Relaxed point defects in MgZr4 (I4/m)

Each is one defect in a periodic cell, named by the atoms that it adds and removes. Nearby atoms may have rearranged, and its site needn't be the most stable one. Unless it was free, the lattice is the bulk crystal's, which may come from another functional.

Cu in place of one Mg atom (CuMg11Zr48, net moment 2.6 μB), relaxed in r2SCAN:
60
Lattice="7.2275 -7.2275 0 7.2275 7.2275 0 0 0 13.1558" pbc="T T T"
Zr 8.521 -4.522 0
Zr 5.839 -2.811 0
Zr 10.039 -1.388 0
Zr 2.706 -1.293 0
Cu 0 0 0
Mg 7.227 0 0
Zr 11.749 1.293 0
Zr 4.416 1.388 0
Zr 8.615 2.811 0
Zr 5.934 4.522 0
Zr 6.409 -5.018 2.175
Mg 3.614 -3.614 2.166
Zr 8.026 -2.274 2.171
Zr 4.954 -0.799 2.171
Zr 12.245 -0.819 2.175
Zr 2.21 0.819 2.175
Zr 9.501 0.799 2.171
Zr 6.428 2.274 2.171
Mg 3.614 3.614 2.166
Zr 8.046 5.018 2.175
Zr 8.579 -4.431 4.378
Zr 5.844 -2.806 4.361
Zr 2.797 -1.352 4.378
Zr 10.033 -1.383 4.361
Mg 0 0 4.415
Mg 7.227 0 4.36
Zr 4.422 1.383 4.361
Zr 11.658 1.352 4.378
Zr 8.611 2.806 4.361
Zr 5.876 4.431 4.378
Zr 6.405 -4.964 6.578
Mg 3.614 -3.614 6.578
Zr 8.031 -2.236 6.578
Zr 4.992 -0.804 6.578
Zr 12.192 -0.822 6.578
Zr 2.263 0.822 6.578
Zr 9.463 0.804 6.578
Zr 6.424 2.236 6.578
Mg 3.614 3.614 6.578
Zr 8.05 4.964 6.578
Mg 0 0 8.741
Zr 8.579 -4.431 8.777
Zr 5.844 -2.806 8.795
Zr 2.797 -1.352 8.777
Zr 10.033 -1.383 8.795
Mg 7.227 0 8.796
Zr 4.422 1.383 8.795
Zr 11.658 1.352 8.777
Zr 8.611 2.806 8.795
Zr 5.876 4.431 8.777
Zr 6.409 -5.018 10.981
Mg 3.614 -3.614 10.99
Zr 8.026 -2.274 10.985
Zr 4.954 -0.799 10.985
Zr 12.245 -0.819 10.981
Zr 2.21 0.819 10.981
Zr 9.501 0.799 10.985
Zr 6.428 2.274 10.985
Mg 3.614 3.614 10.99
Zr 8.046 5.018 10.981

Cu in place of one Zr atom (CuMg12Zr47, net moment 2.6 μB), relaxed in r2SCAN:
60
Lattice="7.2275 -7.2275 0 7.2275 7.2275 0 0 0 13.1558" pbc="T T T"
Cu 8.686 -4.284 0.001
Zr 5.794 -2.825 0.002
Zr 2.864 -1.452 0.001
Zr 10.051 -1.383 0.002
Mg 0.046 0.045 0.001
Mg 7.233 -0.018 0.001
Zr 4.418 1.34 0.002
Zr 11.596 1.375 0.002
Zr 8.642 2.807 0.001
Zr 5.925 4.439 0.002
Zr 6.492 -4.97 2.105
Mg 10.821 -3.615 2.139
Zr 2.216 0.87 2.119
Zr 8.033 -2.302 2.169
Zr 5.012 -0.786 2.182
Zr 12.24 -0.814 2.158
Zr 9.434 0.771 2.21
Zr 6.415 2.26 2.162
Mg 10.855 3.594 2.212
Zr 8.045 5.015 2.201
Mg 7.229 -7.214 4.35
Zr 11.66 1.371 4.348
Zr 8.58 -4.439 4.42
Zr 5.856 -2.833 4.361
Zr 10.031 -1.396 4.363
Zr 2.807 -1.331 4.355
Mg 7.22 -0.012 4.372
Zr 4.405 1.392 4.356
Zr 8.595 2.809 4.39
Zr 5.875 4.428 4.396
Zr 6.392 -4.989 6.579
Mg 10.843 -3.604 6.579
Zr 8.026 -2.216 6.579
Zr 4.98 -0.802 6.579
Zr 12.21 -0.796 6.579
Zr 2.258 0.81 6.579
Zr 9.471 0.793 6.579
Zr 6.415 2.217 6.579
Mg 10.832 3.617 6.579
Zr 8.036 5.015 6.579
Zr 8.58 -4.439 8.739
Mg 7.229 -7.214 8.809
Zr 5.856 -2.833 8.797
Zr 10.031 -1.396 8.796
Zr 2.807 -1.331 8.804
Mg 7.22 -0.012 8.786
Zr 4.405 1.392 8.803
Zr 11.66 1.371 8.81
Zr 8.595 2.809 8.769
Zr 5.874 4.428 8.763
Zr 9.434 0.771 10.949
Mg 10.855 3.594 10.947
Mg 10.821 -3.615 11.021
Zr 8.033 -2.302 10.99
Zr 5.012 -0.786 10.977
Zr 12.24 -0.814 11.001
Zr 2.217 0.87 11.04
Zr 6.415 2.26 10.996
Zr 8.045 5.015 10.957
Zr 6.492 -4.97 11.054
